Relaxed surfaces of SbNi2Te2 (Amm2)

Miller indices refer to the conventional cell with roughly a = 16.2 Å, b = 7.8 Å, c = 13.5 Å. A slab's termination, or an adsorbate's site, needn't be the most stable one. Unless it was free, the lattice is the bulk crystal's, which may come from another functional.

A (100) slab (16 Ni, 8 Sb and 16 Te atoms), relaxed in RPBE with the first 16 atoms held:
40
Lattice="7.7985 0 0 3.9 6.7532 0 0 0 27.649" pbc="T T F"
Ni 5.863 3.385 11.147
Ni 9.743 3.375 11.147
Ni 7.795 6.749 11.147
Ni 0.012 0.007 11.154
Te 1.981 1.143 12.438
Te 5.829 1.127 12.398
Te 3.891 4.484 12.398
Te 7.815 4.511 12.425
Sb 3.891 2.246 15.212
Te 7.795 2.244 15.264
Te 5.841 5.628 15.264
Te 9.749 5.628 15.262
Ni 5.852 3.378 16.511
Ni 9.734 3.38 16.513
Ni 7.795 6.739 16.513
Ni 11.695 6.751 16.541
Te 1.968 1.136 7.117
Te 7.819 4.514 7.113
Te 5.837 1.118 7.162
Te 3.887 4.496 7.162
Ni 0.016 0.009 8.424
Ni 5.869 3.388 8.422
Ni 9.736 3.372 8.426
Ni 7.789 6.744 8.426
Sb 3.902 2.252 9.761
Te 7.809 2.256 9.78
Te 5.859 5.634 9.78
Sb 9.751 5.629 9.768
Sb 1.984 1.146 17.906
Sb 5.806 1.145 17.903
Sb 3.895 4.455 17.903
Sb 7.793 4.499 17.884
Ni 5.859 3.382 19.227
Ni 9.728 3.384 19.228
Ni 7.795 6.731 19.228
Ni 11.694 6.75 19.189
Sb 3.895 2.248 20.531
Te 7.793 2.238 20.504
Te 5.836 5.629 20.504
Te 9.753 5.63 20.504

A (100) slab with C added as an adsorbate (1 C, 16 Ni, 8 Sb and 16 Te atoms), relaxed in RPBE with the first 28 atoms held:
41
Lattice="-3.8984 6.7532 0 -7.7985 0 0 0 0 27.649" pbc="T T F"
Te -5.831 1.136 5.867
Te -1.962 1.118 5.912
Te -7.778 4.514 5.863
Te -3.911 4.496 5.912
Ni -7.782 0.009 7.174
Ni -9.728 3.388 7.172
Ni -5.861 3.372 7.176
Ni -7.808 6.744 7.176
Te -7.788 2.256 8.53
Sb -3.897 2.252 8.511
Te -9.737 5.634 8.53
Sb -5.846 5.629 8.518
Ni -7.786 0.007 9.904
Ni -9.734 3.385 9.897
Ni -5.854 3.375 9.897
Ni -7.802 6.749 9.897
Te -1.969 1.127 11.148
Te -3.907 4.484 11.148
Te -5.818 1.143 11.188
Te -7.782 4.511 11.175
Te -7.802 2.244 14.014
Sb -3.907 2.246 13.962
Te -9.756 5.628 14.014
Te -5.848 5.628 14.012
Ni -9.745 3.378 15.261
Ni -5.863 3.38 15.263
Ni -7.802 6.739 15.263
Ni -3.902 6.751 15.291
Sb -1.969 1.128 16.516
Sb -3.924 4.457 16.593
Sb -5.85 1.124 16.654
Sb -7.803 4.562 16.71
Ni -5.884 3.334 17.89
Ni -1.969 3.391 17.898
Ni -3.963 6.68 17.98
Ni -3.766 0.19 18.165
C -2.795 1.874 18.805
Te -9.703 5.678 19.248
Te -5.854 5.409 19.296
Te -8.518 1.89 19.542
Sb -4.677 2.099 19.792

A (100) slab with C added as an adsorbate (1 C, 16 Ni, 8 Sb and 16 Te atoms), relaxed in RPBE with the first 28 atoms held:
41
Lattice="-3.8984 6.7532 0 -7.7985 0 0 0 0 27.649" pbc="T T F"
Te -5.831 1.136 5.867
Te -1.962 1.118 5.912
Te -7.778 4.514 5.863
Te -3.911 4.496 5.912
Ni -7.782 0.009 7.174
Ni -9.728 3.388 7.172
Ni -5.861 3.372 7.176
Ni -7.808 6.744 7.176
Te -7.788 2.256 8.53
Sb -3.897 2.252 8.511
Te -9.737 5.634 8.53
Sb -5.846 5.629 8.518
Ni -7.786 0.007 9.904
Ni -9.734 3.385 9.897
Ni -5.854 3.375 9.897
Ni -7.802 6.749 9.897
Te -1.969 1.127 11.148
Te -3.907 4.484 11.148
Te -5.818 1.143 11.188
Te -7.782 4.511 11.175
Te -7.802 2.244 14.014
Sb -3.907 2.246 13.962
Te -9.756 5.628 14.014
Te -5.848 5.628 14.012
Ni -9.745 3.378 15.261
Ni -5.863 3.38 15.263
Ni -7.802 6.739 15.263
Ni -3.902 6.751 15.291
Sb -5.854 1.162 16.581
Sb -1.954 1.161 16.58
Sb -7.804 4.464 16.587
Sb -3.904 4.463 16.688
Ni -7.803 6.739 17.834
Ni -7.805 0.041 17.995
Ni -9.665 3.333 18.035
Ni -5.943 3.334 18.037
Te -7.805 2.204 19.379
Sb -3.905 2.233 19.384
Te -9.729 5.622 19.403
Te -5.88 5.623 19.405
C -3.906 0.008 19.743

A (100) slab with C added as an adsorbate (1 C, 16 Ni, 8 Sb and 16 Te atoms), relaxed in RPBE with the first 28 atoms held:
41
Lattice="-3.8984 6.7532 0 -7.7985 0 0 0 0 27.649" pbc="T T F"
Te -5.831 1.136 5.867
Te -1.962 1.118 5.912
Te -7.778 4.514 5.863
Te -3.911 4.496 5.912
Ni -7.782 0.009 7.174
Ni -9.728 3.388 7.172
Ni -5.861 3.372 7.176
Ni -7.808 6.744 7.176
Te -7.788 2.256 8.53
Sb -3.897 2.252 8.511
Te -9.737 5.634 8.53
Sb -5.846 5.629 8.518
Ni -7.786 0.007 9.904
Ni -9.734 3.385 9.897
Ni -5.854 3.375 9.897
Ni -7.802 6.749 9.897
Te -1.969 1.127 11.148
Te -3.907 4.484 11.148
Te -5.818 1.143 11.188
Te -7.782 4.511 11.175
Te -7.802 2.244 14.014
Sb -3.907 2.246 13.962
Te -9.756 5.628 14.014
Te -5.848 5.628 14.012
Ni -9.745 3.378 15.261
Ni -5.863 3.38 15.263
Ni -7.802 6.739 15.263
Ni -3.902 6.751 15.291
Sb -1.987 1.103 16.58
Sb -7.774 4.516 16.586
Sb -3.938 4.482 16.579
Sb -5.822 1.141 16.69
Ni -9.741 3.382 17.834
Ni -5.864 3.472 18.036
Ni -7.723 6.693 18.036
Ni -3.943 6.728 17.996
Te -7.815 2.269 19.406
Sb -3.89 2.256 19.387
Te -9.738 5.603 19.405
Te -5.816 5.647 19.38
C -1.967 3.366 19.743

A (100) slab (16 Ni, 8 Sb and 16 Te atoms), relaxed in RPBE with the first 28 atoms held:
40
Lattice="-3.8984 6.7532 0 -7.7985 0 0 0 0 27.649" pbc="T T F"
Te -5.831 1.136 5.867
Te -1.962 1.118 5.912
Te -7.778 4.514 5.863
Te -3.911 4.496 5.912
Ni -7.782 0.009 7.174
Ni -9.728 3.388 7.172
Ni -5.861 3.372 7.176
Ni -7.808 6.744 7.176
Te -7.788 2.256 8.53
Sb -3.897 2.252 8.511
Te -9.737 5.634 8.53
Sb -5.846 5.629 8.518
Ni -7.786 0.007 9.904
Ni -9.734 3.385 9.897
Ni -5.854 3.375 9.897
Ni -7.802 6.749 9.897
Te -1.969 1.127 11.148
Te -3.907 4.484 11.148
Te -5.818 1.143 11.188
Te -7.782 4.511 11.175
Te -7.802 2.244 14.014
Sb -3.907 2.246 13.962
Te -9.756 5.628 14.014
Te -5.848 5.628 14.012
Ni -9.745 3.378 15.261
Ni -5.863 3.38 15.263
Ni -7.802 6.739 15.263
Ni -3.902 6.751 15.291
Sb -7.806 4.498 16.637
Sb -5.816 1.145 16.656
Sb -1.995 1.144 16.656
Sb -3.906 4.453 16.656
Ni -3.907 6.748 17.942
Ni -9.741 3.381 17.977
Ni -5.873 3.382 17.979
Ni -7.805 6.73 17.979
Te -7.808 2.237 19.257
Sb -3.908 2.247 19.285
Te -9.763 5.628 19.257
Te -5.848 5.628 19.259

A (100) slab with CH3 added as an adsorbate (1 C, 3 H, 16 Ni, 8 Sb and 16 Te atoms), relaxed in RPBE with the first 28 atoms held:
44
Lattice="-3.8984 6.7532 0 -7.7985 0 0 0 0 27.649" pbc="T T F"
Te -5.831 1.136 5.867
Te -1.962 1.118 5.912
Te -7.778 4.514 5.863
Te -3.911 4.496 5.912
Ni -7.782 0.009 7.174
Ni -9.728 3.388 7.172
Ni -5.861 3.372 7.176
Ni -7.808 6.744 7.176
Te -7.788 2.256 8.53
Sb -3.897 2.252 8.511
Te -9.737 5.634 8.53
Sb -5.846 5.629 8.518
Ni -7.786 0.007 9.904
Ni -9.734 3.385 9.897
Ni -5.854 3.375 9.897
Ni -7.802 6.749 9.897
Te -1.969 1.127 11.148
Te -3.907 4.484 11.148
Te -5.818 1.143 11.188
Te -7.782 4.511 11.175
Te -7.802 2.244 14.014
Sb -3.907 2.246 13.962
Te -9.756 5.628 14.014
Te -5.848 5.628 14.012
Ni -9.745 3.378 15.261
Ni -5.863 3.38 15.263
Ni -7.802 6.739 15.263
Ni -3.902 6.751 15.291
Sb -5.844 1.128 16.596
Sb -1.963 1.127 16.595
Sb -7.804 4.499 16.635
Sb -3.904 4.489 16.596
Ni -3.904 6.75 17.947
Ni -9.728 3.388 17.983
Ni -5.879 3.389 17.986
Ni -7.802 6.721 17.988
Sb -3.904 2.249 19.142
Te -7.805 2.23 19.256
Te -9.768 5.633 19.257
Te -5.837 5.633 19.258
C -3.901 2.26 21.347
H -3.06 1.651 21.696
H -4.853 1.842 21.691
H -3.791 3.299 21.678

A (100) slab with CH3 added as an adsorbate (1 C, 3 H, 16 Ni, 8 Sb and 16 Te atoms), relaxed in RPBE with the first 28 atoms held:
44
Lattice="-3.8984 6.7532 0 -7.7985 0 0 0 0 27.649" pbc="T T F"
Te -7.804 2.238 5.895
Sb -3.904 2.248 5.868
Te -9.761 5.629 5.895
Te -5.844 5.63 5.895
Ni -9.738 3.382 7.172
Ni -5.869 3.384 7.171
Ni -7.802 6.731 7.171
Ni -3.903 6.75 7.21
Sb -5.814 1.146 8.493
Sb -1.993 1.145 8.496
Sb -7.804 4.499 8.515
Sb -3.904 4.455 8.496
Ni -9.745 3.378 9.888
Ni -5.863 3.38 9.886
Ni -7.802 6.739 9.886
Ni -3.902 6.751 9.858
Te -7.802 2.244 11.135
Te -9.756 5.628 11.135
Te -5.848 5.628 11.137
Sb -3.907 2.246 11.187
Te -5.818 1.143 13.961
Te -1.969 1.127 14.001
Te -7.782 4.511 13.974
Te -3.907 4.484 14.001
Ni -7.786 0.007 15.245
Ni -9.734 3.385 15.252
Ni -5.854 3.375 15.252
Ni -7.802 6.749 15.252
Te -7.786 2.262 16.613
Sb -3.896 2.253 16.639
Te -9.733 5.634 16.612
Sb -5.828 5.64 16.61
Ni -7.768 0.018 17.986
Ni -3.888 0.018 18.013
Ni -5.829 3.379 18.014
Ni -1.963 3.37 18.031
Te -5.82 1.143 19.305
Te -1.938 1.113 19.272
Te -7.772 4.52 19.262
Te -3.905 4.52 19.272
C -7.669 4.592 21.476
H -6.799 4.002 21.781
H -7.564 5.642 21.764
H -8.599 4.162 21.857
